Crystal record: K3BaSe2Cl (P4/mmm)

This crystal was derived from K3BaSe2Br (P4/mmm; itself a randomly generated crystal) by replacing Br by Cl.

VASP relaxed the cell in PBEsol, with PBE PAW potentials (Cl, K_sv, Se, Ba_sv_GW), a 520 eV cutoff, Gaussian smearing of 0.02 eV. That geometry also served for the hybrid B3LYP (PySCF) and SCAN (GPAW). A copy was also relaxed with the machine-learned potential PET-OMat-S.

Computing times, on virtual CPUs of a shared Intel Xeon server
Method | k-points | One run
PBEsol (VASP) | 4×4×4 | not given
SCAN (GPAW) | 4×4×4 | 4.9 min on 2 CPUs
B3LYP (PySCF) | 2×2×2 | not given
PET-OMat-S | n/a | under 1 s on 1 CPU
One run is the wall time to compute the 7-atom cell from scratch, at fixed geometry with those k-points, plus any analysis of its bands, orbitals and charges, which differs between methods.

The crystal is tetragonal (P4/mmm). Its primitive cell in POSCAR format:
K3BaSe2Cl
1.0
6.4779 0 0
0 6.4779 0
0 0 6.3287
K Se Cl Ba
3 2 1 1
Direct
0.5 0 0
0 0.5 0
0.5 0.5 0.5
0.5 0 0.5
0 0.5 0.5
0 0 0
0 0 0.5

Ba has 2 Cl at 3.16 and 4 Se at 3.24 Å.

At 0 K, PBEsol finds a vibration that is very soft or unstable, though PBEsol in the program Quantum ESPRESSO finds no imaginary vibration at the zone centre.

Property | Method and value
Band gap (eV) | PBEsol gives 1.06, B3LYP gives 2.11, SCAN gives 1.28
Formation energy (eV/atom) | PBEsol gives −1.515, PET-OMat-S gives −1.552
Volume per atom (Å³) | PBEsol gives 37.94, PET-OMat-S gives 40.29
Bulk modulus (GPa) | PET-OMat-S gives 18
Harmonic-mean electron mass (m_e) | PBEsol gives 0.352
Shear modulus (GPa) | PET-OMat-S gives 7
Debye temperature from elasticity (K) | PET-OMat-S gives 157
Highest TO phonon at Γ (cm⁻¹) | PBEsol gives 159, PET-OMat-S gives 145

In PBEsol the gap is direct; the valence edge is mainly Se p. Local-orbital rev-vdW-DF2 in the program CP2K disagrees on the Debye temperature from elasticity, giving 198 K.